Relaxed structures from a DFT study of a regular Si-O bond near the interface of amorphous HfO2 on amorphous SiO2

They can include metastable forms and reference structures, such as a clean host or a free molecule. Learned potentials proposed many of the starting structures, and made any amorphous part.

A reaction's end (FHHf40O150Si35), relaxed in r2SCAN:
227
Lattice="11 0 0 0 11 0 0 0 24.3671" pbc="T T T"
O 7.02 3.705 0.053
Si 7.978 2.389 0.175
Hf 8.038 7.366 0.151
Hf 3.318 10.774 0.219
O 1.191 3.266 0.56
O 0.816 8.736 0.586
O 7.008 1.278 0.922
Hf 4.333 7.608 0.902
O 9.291 2.818 1.073
Hf 10.593 4.622 1.152
O 6.245 8.023 1.222
O 1.635 0.277 1.267
O 9.039 8.729 1.403
Hf 10.813 10.409 1.374
O 8.713 5.842 1.492
Hf 7.256 10.102 1.476
O 3.979 0.911 1.865
O 3.453 9.298 1.87
O 9.003 0.161 1.971
Hf 2.221 2.114 2.066
O 0.65 5.88 2.283
O 4.157 3.396 2.514
O 3.439 6.724 2.476
Hf 5.647 1.973 2.689
O 0.156 1.414 2.905
O 5.829 10.812 2.924
O 7.368 3.031 2.971
O 0.193 9.154 3.006
Hf 9.232 1.896 3.1
O 9.812 4.134 3.228
Hf 7.899 4.985 3.21
Hf 1.621 7.648 3.209
O 7.534 9.151 3.299
O 1.515 3.476 3.405
Hf 9.328 8.296 3.411
Hf 3.72 10.473 3.495
O 5.975 5.517 3.627
Hf 4.004 5.101 3.667
O 2.536 1.022 3.917
Hf 0.386 4.999 4.33
O 8.342 6.679 4.332
O 8.173 0.606 4.358
O 10.914 7.115 4.402
O 2.747 8.775 4.458
O 5.354 1.71 4.625
O 2.189 5.996 4.588
Hf 6.667 10.116 4.845
Hf 1.115 1.985 4.991
O 9.995 2.331 5.167
O 4.678 10.195 5.217
O 3.879 3.9 5.315
O 9.271 9.106 5.312
O 7.643 4.435 5.443
O 6.145 8.187 5.44
O 4.479 6.303 5.569
O 0.286 0.169 5.689
Hf 6.543 6.236 5.694
O 1.274 3.886 5.82
O 10.179 5.309 6.03
Hf 9.201 0.345 6.072
Hf 4.12 8.383 6.12
Hf 9.832 7.314 6.218
Hf 4.453 2.218 6.334
O 2.428 1.654 6.609
Hf 9.085 3.625 6.571
Hf 2.756 5.169 6.577
O 7.294 10.66 6.693
O 8.049 6.812 7.058
O 0.468 8.047 7.126
O 8.38 1.839 7.152
Hf 0.823 10.09 7.242
O 2.774 9.729 7.342
O 3.161 7.034 7.448
O 4.888 0.576 7.526
O 5.922 2.904 7.583
O 9.797 10.322 7.765
O 3.427 3.704 7.932
O 5.084 8.761 7.884
O 0.001 3.059 8
O 1.259 5.517 8.023
O 5.835 5.783 8.059
Hf 6.769 0.994 8.22
Hf 1.83 2.264 8.491
O 8.796 4.258 8.482
O 0.883 0.482 8.696
Hf 1.68 7.421 8.788
Hf 7.79 6.048 8.941
Hf 4.024 10.351 8.934
Hf 5.113 4.022 9.231
Hf 10.825 4.641 9.225
O 9.795 6.513 9.235
Hf 4.907 7.381 9.322
O 3.328 1.288 9.489
O 8.433 1.136 9.647
O 0.431 8.955 9.576
O 6.099 10.463 9.583
O 3.189 8.498 9.658
Hf 10.087 10.826 9.733
O 6.943 7.615 9.803
O 3.801 5.799 9.919
O 5.966 2.218 10.039
O 6.871 4.646 10.189
O 1.391 3.552 10.266
O 1.076 6.282 10.491
Hf 7.972 2.928 10.575
O 9.062 9.282 10.649
O 9.839 3.72 10.889
Hf 10.41 7.688 10.867
O 3.992 3.653 11.008
Hf 7.053 9.375 10.983
O 10.825 0.915 11.158
O 3.893 10.59 11.243
O 5.127 8.335 11.279
Hf 4.188 1.677 11.376
Hf 2.601 5.083 11.45
Hf 0.277 2.638 11.883
O 8.987 6.632 11.885
Si 4.177 9.309 12.185
O 7.345 10.895 12.179
O 2.367 1.892 12.329
O 7.84 2.447 12.438
O 0.354 7.902 12.559
O 5.418 1.568 12.892
O 1.045 4.369 12.968
O 3.491 5.923 13.013
O 7.272 8.21 12.965
O 2.916 8.709 12.993
Si 6.984 1.2 13.052
Si 8.387 7.042 13.297
O 5.212 9.747 13.392
Si 1.844 1.444 13.834
O 0.328 1.966 13.781
O 1.927 10.867 13.98
O 7.709 5.854 14.141
Si 0.087 7.601 14.103
Si 6.175 8.69 14.133
O 9.662 4.176 14.286
O 9.463 7.784 14.301
Si 0.264 4.562 14.43
Si 4.339 6.057 14.378
O 5.378 7.326 14.41
Si 2.293 9.368 14.354
O 7.389 0.948 14.596
O 5.082 4.624 14.599
O 0.447 6.149 14.656
O 2.816 2.152 14.889
O 0.968 8.657 14.93
Si 8.408 4.774 15.146
O 7.079 9.411 15.262
O 3.388 9.329 15.534
O 7.238 3.806 15.736
Si 7.697 10.875 15.746
O 0.728 3.903 15.83
O 3.512 6.314 15.768
H 9.183 8.136 15.919
Si 5.622 3.902 15.956
O 4.984 2.435 16.242
O 9.266 10.995 16.165
Si 3.431 2.001 16.375
O 9.08 5.531 16.401
O 0.37 1.44 16.844
F 9.157 8.326 16.842
O 3.142 0.525 16.93
Si 3.394 9.948 17.024
O 6.929 0.235 17.11
Si 0.942 2.956 17.122
O 5.077 4.791 17.217
Si 4.256 6.203 17.217
Si 10.057 0.661 17.422
O 2.549 2.947 17.354
O 5.426 7.293 17.465
O 4.837 9.794 17.639
Si 8.98 5.729 17.997
O 2.401 9.105 17.976
O 9.201 1.796 18.227
Si 6.198 10.342 18.218
O 3.153 6.519 18.361
O 7.699 6.532 18.439
O 0.221 3.45 18.492
O 10.308 6.456 18.531
O 10.407 10.57 18.574
O 8.756 4.299 18.708
Si 6.481 7.491 18.681
O 7.004 9.019 18.676
Si 9.733 3.088 19.057
Si 2.628 7.908 19.055
O 5.95 0.27 19.499
O 1.25 7.62 19.779
Si 10.711 7.215 19.887
O 5.866 7.071 20.123
Si 9.9 10.19 20.072
O 3.666 8.425 20.205
O 9.879 8.579 20.191
O 8.425 10.772 20.387
Si 7.022 0.515 20.667
O 9.686 2.87 20.678
O 7.212 2.102 20.786
O 10.495 6.171 21.116
Si 4.699 7.569 21.12
O 10.899 10.872 21.165
Si 8.361 2.865 21.62
O 3.872 6.319 21.73
O 7.808 4.336 21.988
O 6.357 10.972 22.026
O 5.4 8.505 22.267
Si 0.415 0.326 22.622
O 0.978 1.867 22.587
O 5.191 4.26 22.635
O 1.032 7.514 22.645
Si 10.662 6.59 22.671
O 2.578 4.121 22.779
Si 3.857 5.157 22.876
O 8.54 2.062 23.039
Si 6.141 9.74 23.013
O 1.725 10.289 22.956
Si 6.682 4.649 23.124
O 9.421 7.465 23.153
Si 1.957 2.804 23.501
O 6.776 6.178 23.55
Si 1.593 8.69 23.561
O 10.766 5.341 23.709
O 10.438 0.026 23.846
O 7.509 9.35 23.791
O 3.192 8.627 23.851
O 3.095 1.803 24.085
O 3.929 5.916 24.296
O 5.275 10.286 24.291

A reaction's end (FHHf40O150Si35), relaxed in r2SCAN:
227
Lattice="11 0 0 0 11 0 0 0 24.3671" pbc="T T T"
O 7.03 3.709 0.068
Si 7.985 2.39 0.185
Hf 8.041 7.37 0.155
Hf 3.32 10.779 0.222
O 1.203 3.281 0.563
O 0.808 8.747 0.583
O 7.014 1.278 0.928
Hf 4.334 7.615 0.901
O 9.3 2.819 1.079
Hf 10.597 4.628 1.157
O 6.247 8.025 1.222
O 1.644 0.284 1.274
O 9.04 8.733 1.404
Hf 10.82 10.421 1.39
O 8.717 5.85 1.501
Hf 7.26 10.102 1.48
O 3.991 0.913 1.865
O 3.452 9.3 1.874
O 9.005 0.163 1.982
Hf 2.235 2.123 2.065
O 0.654 5.888 2.285
O 4.163 3.398 2.516
O 3.446 6.724 2.474
Hf 5.654 1.974 2.697
O 0.159 1.417 2.904
O 5.838 10.811 2.93
O 7.374 3.035 2.978
O 0.198 9.153 3.01
Hf 9.235 1.901 3.106
O 9.818 4.139 3.231
Hf 7.902 4.992 3.224
Hf 1.63 7.651 3.215
O 7.536 9.142 3.3
O 1.52 3.482 3.403
Hf 9.333 8.293 3.413
Hf 3.73 10.477 3.498
O 5.98 5.517 3.641
Hf 4.009 5.103 3.673
O 2.545 1.028 3.915
Hf 0.39 5.006 4.334
O 8.354 6.679 4.345
O 8.171 0.608 4.361
O 10.922 7.119 4.409
O 2.751 8.78 4.465
O 5.35 1.709 4.628
O 2.195 5.999 4.59
Hf 6.678 10.104 4.853
Hf 1.12 1.993 4.985
O 9.996 2.337 5.17
O 4.689 10.191 5.218
O 3.882 3.897 5.317
O 9.269 9.107 5.311
O 7.649 4.436 5.452
O 6.152 8.178 5.455
O 4.477 6.302 5.576
O 0.282 0.173 5.653
Hf 6.542 6.226 5.723
O 1.277 3.889 5.819
O 10.182 5.313 6.034
Hf 9.2 0.355 6.072
Hf 4.125 8.383 6.126
Hf 9.83 7.317 6.223
Hf 4.45 2.213 6.339
O 2.423 1.649 6.608
Hf 9.094 3.628 6.58
Hf 2.763 5.168 6.585
O 7.302 10.658 6.702
O 8.056 6.812 7.072
O 0.47 8.06 7.125
O 8.377 1.845 7.153
Hf 0.841 10.1 7.196
O 2.786 9.723 7.327
O 4.89 0.571 7.535
O 3.18 7.03 7.473
O 5.922 2.9 7.581
O 9.82 10.324 7.75
O 3.426 3.696 7.932
O 5.089 8.775 7.889
O 0.006 3.059 8.002
O 1.257 5.525 8.007
O 5.849 5.781 8.044
Hf 6.771 0.996 8.228
Hf 1.825 2.255 8.499
O 8.801 4.257 8.494
O 0.911 0.457 8.667
Hf 1.661 7.426 8.788
Hf 4.016 10.345 8.937
Hf 7.805 6.055 8.961
Hf 5.118 4.016 9.235
Hf 10.838 4.649 9.229
O 9.81 6.52 9.23
Hf 4.889 7.369 9.303
O 3.337 1.288 9.494
O 8.435 1.129 9.64
O 0.423 8.953 9.608
O 6.091 10.472 9.624
O 3.177 8.493 9.652
Hf 10.104 10.793 9.717
O 6.927 7.625 9.788
O 3.812 5.778 9.916
O 5.978 2.22 10.033
O 6.872 4.648 10.186
O 1.402 3.556 10.264
O 1.077 6.27 10.474
Hf 7.995 2.933 10.55
O 9.034 9.261 10.615
O 9.848 3.739 10.892
Hf 10.407 7.678 10.899
O 4.004 3.642 11.018
Hf 7.033 9.34 10.986
O 10.853 0.966 11.065
O 3.875 10.573 11.241
O 5.108 8.308 11.263
Hf 4.19 1.663 11.371
Hf 2.604 5.075 11.448
O 8.941 6.618 11.84
Hf 0.279 2.645 11.888
Si 4.168 9.289 12.176
O 7.5 10.865 12.22
O 2.377 1.888 12.326
O 7.867 2.442 12.417
O 0.376 7.783 12.577
H 8.944 10.511 12.838
O 5.465 1.496 12.85
Si 7.035 1.189 13.041
O 1.057 4.371 12.974
O 3.504 5.916 12.999
O 7.277 8.186 12.965
O 2.922 8.692 13.003
Si 8.386 6.997 13.288
O 5.249 9.729 13.345
F 9.762 10.258 13.263
Si 1.849 1.434 13.828
O 0.33 1.94 13.765
O 1.979 10.864 13.989
O 7.674 5.797 14.099
Si 0.066 7.57 14.135
Si 6.184 8.667 14.128
O 9.677 4.19 14.264
O 9.455 7.658 14.308
Si 0.28 4.572 14.439
Si 4.337 6.044 14.37
O 5.372 7.316 14.413
Si 2.287 9.351 14.36
O 7.445 0.948 14.586
O 5.078 4.611 14.597
O 0.505 6.14 14.718
O 2.807 2.17 14.882
O 0.947 8.665 14.92
Si 8.405 4.762 15.123
O 7.06 9.399 15.273
O 3.389 9.296 15.543
O 7.24 3.793 15.737
Si 7.678 10.862 15.742
O 0.714 3.864 15.825
O 3.495 6.293 15.752
Si 5.622 3.902 15.958
O 4.965 2.445 16.253
O 9.216 10.902 16.269
Si 3.414 1.999 16.368
O 9.092 5.5 16.386
O 3.121 0.511 16.892
O 0.33 1.421 16.861
O 6.831 0.281 17.047
Si 3.369 9.936 17.025
Si 0.918 2.935 17.124
O 5.09 4.81 17.213
Si 4.238 6.205 17.2
O 2.524 2.919 17.366
O 5.377 7.332 17.433
Si 10.028 0.647 17.463
O 4.782 9.809 17.718
Si 8.959 5.726 17.971
O 2.365 9.092 17.967
Si 6.175 10.377 18.191
O 9.17 1.797 18.251
O 7.671 6.573 18.302
O 3.139 6.508 18.352
O 0.191 3.455 18.484
O 10.247 6.528 18.506
Si 6.468 7.536 18.61
O 7.037 9.053 18.555
O 10.401 10.57 18.618
O 8.74 4.327 18.738
Si 2.612 7.897 19.045
Si 9.711 3.097 19.067
O 5.972 0.275 19.498
O 1.236 7.598 19.769
Si 10.693 7.22 19.89
O 5.896 7.143 20.077
Si 9.896 10.193 20.116
O 3.648 8.413 20.198
O 9.877 8.583 20.231
O 8.418 10.761 20.427
Si 7.02 0.519 20.683
O 9.683 2.88 20.686
O 7.213 2.106 20.796
O 10.488 6.163 21.109
Si 4.715 7.58 21.094
O 10.896 10.885 21.193
Si 8.361 2.869 21.633
O 3.922 6.304 21.698
O 7.811 4.341 22.001
O 6.335 10.984 22.035
O 5.402 8.511 22.253
Si 0.42 0.343 22.644
O 0.984 1.882 22.595
O 1.025 7.523 22.64
O 5.199 4.248 22.653
Si 10.659 6.589 22.667
O 2.588 4.131 22.771
Si 3.871 5.162 22.865
O 8.542 2.063 23.047
Si 6.139 9.741 23.014
O 1.727 10.3 22.964
Si 6.687 4.649 23.14
O 9.414 7.46 23.146
Si 1.967 2.819 23.505
O 6.774 6.18 23.559
Si 1.589 8.697 23.561
O 10.768 5.345 23.709
O 7.51 9.353 23.787
O 10.443 0.051 23.868
O 3.188 8.633 23.851
O 3.101 1.813 24.092
O 3.927 5.936 24.276
O 5.274 10.276 24.298

A reaction's end (FHHf40O150Si35), relaxed in r2SCAN:
227
Lattice="11 0 0 0 11 0 0 0 24.3671" pbc="T T T"
O 7.056 3.715 0.093
Hf 8.021 7.376 0.119
Si 7.984 2.377 0.18
Hf 3.29 10.772 0.233
O 0.739 8.73 0.52
O 1.173 3.276 0.576
O 7.004 1.273 0.926
Hf 4.31 7.613 0.898
O 9.307 2.8 1.064
Hf 10.583 4.645 1.138
O 6.223 8.038 1.202
O 1.597 0.268 1.271
Hf 10.784 10.377 1.336
O 9.018 8.729 1.384
O 8.707 5.851 1.468
Hf 7.243 10.103 1.468
O 3.958 0.903 1.877
O 3.423 9.294 1.887
O 9.002 0.157 1.972
Hf 2.197 2.107 2.075
O 0.64 5.892 2.281
O 4.161 3.395 2.507
O 3.434 6.728 2.484
Hf 5.641 1.971 2.683
O 0.168 1.458 2.932
O 5.823 10.807 2.921
O 7.369 3.023 2.97
O 0.191 9.134 2.979
Hf 9.236 1.899 3.097
O 9.808 4.144 3.215
Hf 7.887 4.985 3.185
Hf 1.633 7.652 3.238
O 7.531 9.147 3.289
O 1.541 3.499 3.412
Hf 9.323 8.287 3.402
Hf 3.716 10.476 3.511
O 5.966 5.512 3.614
Hf 3.994 5.092 3.663
O 2.532 1.023 3.931
Hf 0.38 5.006 4.326
O 8.334 6.671 4.309
O 8.18 0.603 4.359
O 10.912 7.12 4.415
O 2.74 8.787 4.489
O 5.345 1.704 4.617
O 2.186 6.002 4.596
Hf 6.673 10.115 4.838
Hf 1.107 2 4.995
O 9.987 2.345 5.169
O 4.684 10.197 5.227
O 3.871 3.899 5.314
O 9.263 9.097 5.303
O 7.635 4.434 5.427
O 6.153 8.19 5.445
O 4.485 6.303 5.571
O 0.276 0.174 5.671
Hf 6.546 6.236 5.683
O 1.267 3.897 5.82
O 10.173 5.315 6.032
Hf 9.197 0.35 6.079
Hf 4.138 8.383 6.144
Hf 9.838 7.324 6.23
Hf 4.437 2.213 6.325
O 2.414 1.646 6.615
Hf 9.073 3.637 6.556
Hf 2.755 5.171 6.581
O 7.289 10.668 6.689
O 8.048 6.805 7.05
O 0.478 8.058 7.13
O 8.383 1.848 7.156
Hf 0.835 10.098 7.215
O 3.153 7.042 7.437
O 2.782 9.725 7.378
O 4.862 0.587 7.542
O 5.915 2.916 7.553
O 9.81 10.299 7.754
O 3.419 3.686 7.938
O 5.092 8.748 7.913
O 0.016 3.053 7.995
O 1.265 5.527 8.016
O 5.834 5.804 8.077
Hf 6.754 1.019 8.199
Hf 1.833 2.246 8.509
O 8.793 4.257 8.478
O 0.877 0.469 8.683
Hf 1.697 7.431 8.792
Hf 7.791 6.061 8.945
Hf 4.021 10.351 8.969
Hf 5.112 4.029 9.228
Hf 10.828 4.644 9.204
O 9.799 6.524 9.216
Hf 4.926 7.394 9.38
O 8.433 1.091 9.634
O 3.296 1.231 9.562
O 0.439 8.943 9.599
O 6.101 10.498 9.554
O 3.213 8.503 9.696
Hf 10.106 10.803 9.732
O 6.973 7.645 9.81
O 3.806 5.807 9.918
O 5.981 2.224 10.007
O 6.872 4.657 10.183
O 1.381 3.523 10.256
Hf 7.987 2.931 10.504
O 1.064 6.267 10.465
O 9.081 9.281 10.692
O 9.849 3.721 10.857
Hf 10.425 7.67 10.877
Hf 7.051 9.448 10.924
O 3.986 3.636 10.975
O 10.847 0.892 11.156
O 5.224 8.41 11.332
Hf 4.186 1.674 11.443
Hf 2.564 5.046 11.416
O 4.025 10.601 11.405
O 8.97 6.573 11.843
Hf 0.253 2.633 11.874
O 7.337 10.875 12.253
O 2.378 1.905 12.402
O 7.905 2.439 12.353
Si 4.306 9.314 12.367
O 0.374 7.823 12.575
O 5.477 1.636 12.913
O 0.998 4.352 12.918
O 3.349 5.829 13.007
O 2.959 8.734 13.05
Si 7.04 1.252 13.066
O 7.479 8.293 13.082
Si 8.48 6.901 13.309
H 8.018 9.06 13.435
O 5.279 9.699 13.638
O 0.303 2.039 13.807
O 5.366 7.241 13.786
O 1.618 10.805 13.808
Si 1.773 1.388 13.859
O 7.679 5.78 14.11
Si 0.142 7.497 14.132
Si 4.358 6.071 14.243
O 9.654 4.172 14.282
O 9.527 7.606 14.317
Si 2.202 9.414 14.328
Si 0.272 4.492 14.417
Si 6.201 8.576 14.411
O 7.536 1.2 14.606
O 5.034 4.615 14.557
O 0.552 6.061 14.681
O 2.777 1.867 15.008
O 0.989 8.571 14.962
O 7.44 9.666 14.951
Si 8.401 4.75 15.159
O 3.247 9.661 15.509
Si 7.897 0.033 15.658
O 3.679 6.532 15.671
O 0.725 3.845 15.827
O 7.206 3.84 15.772
F 6.355 7.825 15.821
Si 5.583 3.94 15.928
O 9.465 0.118 16.1
O 4.976 2.467 16.234
O 9.116 5.492 16.398
Si 3.451 1.991 16.475
O 0.514 1.456 16.988
Si 3.486 10.042 17.043
O 7.175 0.232 17.088
Si 0.994 3.012 17.177
O 5.031 4.864 17.159
Si 4.155 6.235 17.2
O 3.266 0.616 17.284
O 5.045 9.833 17.262
Si 10.142 0.717 17.446
O 2.603 3.062 17.352
O 5.112 7.332 17.886
Si 8.91 5.754 17.972
O 2.596 9.114 18.002
Si 6.311 10.326 18.081
O 9.269 1.868 18.212
O 2.876 6.422 18.201
O 7.522 6.474 18.209
O 0.247 3.545 18.525
O 10.138 6.649 18.494
O 7.035 8.982 18.624
O 10.368 10.565 18.57
O 8.777 4.372 18.782
Si 6.442 7.482 18.762
Si 2.629 7.838 19.004
Si 9.761 3.148 19.082
O 5.952 0.229 19.368
O 1.2 7.718 19.698
Si 10.673 7.288 19.87
Si 9.87 10.231 20.082
O 3.698 8.232 20.177
O 6.069 7.116 20.301
O 9.851 8.63 20.266
O 8.391 10.799 20.37
Si 6.955 0.492 20.599
O 9.649 2.861 20.688
O 7.147 2.077 20.77
O 10.5 6.191 21.064
O 10.872 10.941 21.148
Si 4.751 7.497 21.164
Si 8.306 2.831 21.607
O 3.942 6.22 21.73
O 6.26 10.902 21.926
O 7.762 4.304 21.986
O 5.313 8.471 22.356
Si 0.393 0.349 22.613
O 0.956 1.887 22.596
Si 10.659 6.587 22.632
O 1.026 7.521 22.595
O 5.179 4.179 22.734
O 2.563 4.112 22.794
Si 3.861 5.111 22.914
O 1.7 10.302 22.932
O 8.488 2.033 23.029
Si 6.094 9.738 23.003
O 9.405 7.444 23.122
Si 6.675 4.624 23.155
Si 1.933 2.806 23.521
O 6.756 6.163 23.55
Si 1.56 8.701 23.524
O 10.774 5.346 23.679
O 10.408 0.041 23.828
O 7.48 9.366 23.765
O 3.146 8.64 23.871
O 3.064 1.801 24.111
O 3.905 5.915 24.309
O 5.251 10.321 24.28

A reaction's end (FHHf40O150Si35), relaxed in r2SCAN:
227
Lattice="11 0 0 0 11 0 0 0 24.3671" pbc="T T T"
O 7.018 3.702 0.068
Si 7.978 2.388 0.187
Hf 8.035 7.359 0.16
Hf 3.309 10.779 0.218
O 0.801 8.726 0.55
O 1.191 3.259 0.552
O 7.009 1.274 0.93
Hf 4.325 7.613 0.901
O 9.294 2.814 1.079
O 1.608 0.283 1.245
Hf 10.595 4.619 1.168
O 6.24 8.022 1.222
Hf 10.801 10.38 1.334
O 9.041 8.724 1.404
O 8.711 5.837 1.498
Hf 7.258 10.102 1.482
O 3.966 0.91 1.863
O 3.434 9.297 1.871
O 9.015 0.159 1.963
Hf 2.205 2.111 2.072
O 0.649 5.886 2.29
O 4.162 3.397 2.512
O 3.441 6.723 2.475
Hf 5.645 1.974 2.692
O 0.169 1.448 2.923
O 5.826 10.81 2.923
O 7.371 3.027 2.978
O 0.2 9.149 2.985
Hf 9.237 1.896 3.105
O 9.815 4.135 3.236
Hf 7.897 4.985 3.226
Hf 1.629 7.65 3.218
O 7.539 9.151 3.3
O 1.532 3.495 3.404
Hf 9.336 8.298 3.421
Hf 3.72 10.473 3.498
O 5.974 5.514 3.636
Hf 4.003 5.097 3.669
O 2.534 1.02 3.92
Hf 0.387 5.008 4.337
O 8.349 6.681 4.338
O 8.179 0.601 4.356
O 10.92 7.124 4.413
O 2.748 8.78 4.463
O 5.349 1.709 4.624
O 2.192 6.002 4.593
Hf 6.67 10.113 4.849
Hf 1.113 1.992 4.994
O 9.993 2.335 5.177
O 4.682 10.195 5.217
O 3.878 3.901 5.316
O 9.274 9.108 5.317
O 7.647 4.438 5.448
O 6.148 8.185 5.444
O 4.479 6.305 5.576
O 0.285 0.174 5.686
Hf 6.542 6.234 5.714
O 1.273 3.891 5.82
O 10.18 5.314 6.037
Hf 9.2 0.351 6.077
Hf 4.121 8.386 6.125
Hf 9.833 7.317 6.232
Hf 4.45 2.219 6.337
O 2.425 1.658 6.613
Hf 9.088 3.629 6.584
Hf 2.76 5.174 6.583
O 7.295 10.663 6.694
O 8.049 6.814 7.069
O 0.474 8.057 7.126
O 8.376 1.845 7.155
Hf 0.828 10.099 7.24
O 2.778 9.735 7.336
O 4.886 0.579 7.525
O 3.168 7.036 7.46
O 5.92 2.908 7.582
O 9.801 10.329 7.768
O 3.427 3.707 7.934
O 5.084 8.77 7.883
O 0.002 3.065 8.005
O 1.263 5.52 8.017
O 5.843 5.786 8.056
Hf 6.765 0.999 8.224
Hf 1.83 2.268 8.498
O 8.796 4.26 8.497
O 0.89 0.484 8.698
Hf 1.673 7.425 8.789
Hf 4.022 10.355 8.937
Hf 7.801 6.062 8.963
Hf 5.117 4.028 9.232
Hf 10.831 4.65 9.23
O 9.815 6.528 9.206
Hf 4.899 7.386 9.317
O 3.332 1.294 9.49
O 8.435 1.139 9.646
O 0.431 8.96 9.585
O 6.09 10.473 9.584
O 3.182 8.505 9.654
Hf 10.092 10.828 9.738
O 6.932 7.634 9.784
O 3.802 5.802 9.924
O 5.971 2.226 10.037
O 6.869 4.656 10.192
O 1.392 3.557 10.276
O 1.074 6.274 10.482
Hf 7.982 2.939 10.563
O 9.066 9.29 10.657
O 9.844 3.735 10.897
Hf 10.411 7.686 10.876
O 3.994 3.657 11.007
Hf 7.052 9.375 10.98
O 10.828 0.936 11.149
O 5.117 8.344 11.27
O 3.883 10.597 11.252
Hf 4.188 1.682 11.376
Hf 2.602 5.086 11.451
O 8.931 6.628 11.801
Hf 0.274 2.65 11.901
Si 4.171 9.311 12.188
O 7.333 10.901 12.167
O 2.371 1.911 12.335
O 7.849 2.453 12.425
O 0.362 7.832 12.564
O 5.42 1.583 12.89
O 7.251 8.203 12.934
Si 6.986 1.21 13.035
O 1.04 4.376 12.997
O 3.491 5.917 13.017
O 2.912 8.699 12.995
Si 8.368 7.02 13.243
O 5.204 9.742 13.4
Si 1.854 1.446 13.835
O 0.329 1.937 13.785
O 1.992 10.875 13.985
O 7.686 5.813 14.067
Si 0.041 7.601 14.123
Si 6.178 8.678 14.121
O 9.43 7.746 14.226
O 9.671 4.192 14.309
Si 4.345 6.049 14.377
O 5.384 7.314 14.402
Si 2.285 9.357 14.354
Si 0.268 4.59 14.459
O 7.401 0.952 14.574
O 5.077 4.612 14.6
O 0.456 6.169 14.714
O 2.803 2.17 14.902
O 0.925 8.698 14.902
Si 8.39 4.795 15.126
O 7.072 9.401 15.257
O 3.359 9.284 15.559
O 7.242 3.802 15.724
Si 7.657 10.874 15.725
O 3.537 6.311 15.778
O 0.721 3.895 15.852
Si 5.627 3.892 15.953
O 9.212 -0.001 16.201
O 4.982 2.429 16.243
Si 3.432 1.994 16.377
O 9.015 5.588 16.386
O 3.167 0.506 16.917
O 0.348 1.427 16.869
F 9.662 8.367 16.901
Si 3.373 9.925 17.038
O 6.829 0.257 17.051
Si 0.938 2.945 17.138
O 5.091 4.774 17.224
Si 4.313 6.209 17.209
Si 10.026 0.665 17.432
O 2.542 2.914 17.377
O 5.534 7.255 17.412
H 9.995 9.019 17.485
O 4.795 9.732 17.707
Si 8.996 5.716 17.987
O 2.356 9.118 18.006
Si 6.176 10.341 18.188
O 9.203 1.752 18.313
O 3.24 6.567 18.367
O 0.214 3.432 18.509
O 10.366 6.352 18.544
O 7.803 6.594 18.532
O 10.343 10.468 18.517
O 8.735 4.267 18.65
O 7.065 9.048 18.574
Si 6.538 7.518 18.654
Si 9.727 3.09 19.078
Si 2.643 7.916 19.071
O 5.97 0.245 19.493
O 1.278 7.546 19.784
Si 10.74 7.141 19.891
O 5.872 7.154 20.087
Si 9.899 10.139 20.073
O 3.644 8.452 20.243
O 9.916 8.527 20.158
O 8.43 10.71 20.41
Si 7.035 0.484 20.668
O 9.684 2.915 20.699
O 7.243 2.069 20.774
O 10.495 6.13 21.136
Si 4.707 7.586 21.116
O 10.917 10.864 21.115
Si 8.353 2.863 21.632
O 3.907 6.305 21.703
O 7.774 4.325 21.989
O 6.354 10.962 22.025
O 5.407 8.495 22.282
Si 0.418 0.316 22.591
O 0.972 1.86 22.571
O 1.03 7.507 22.625
O 5.176 4.244 22.663
Si 10.66 6.582 22.683
O 2.567 4.122 22.767
Si 3.848 5.159 22.867
O 1.725 10.282 22.926
O 8.534 2.063 23.048
Si 6.141 9.737 23.023
Si 6.666 4.641 23.142
O 9.413 7.458 23.15
Si 1.953 2.798 23.49
Si 1.595 8.687 23.536
O 6.768 6.171 23.561
O 10.768 5.343 23.727
O 10.427 0.002 23.8
O 3.189 8.633 23.844
O 7.51 9.351 23.8
O 3.095 1.794 24.059
O 3.904 5.935 24.277
O 5.268 10.286 24.294
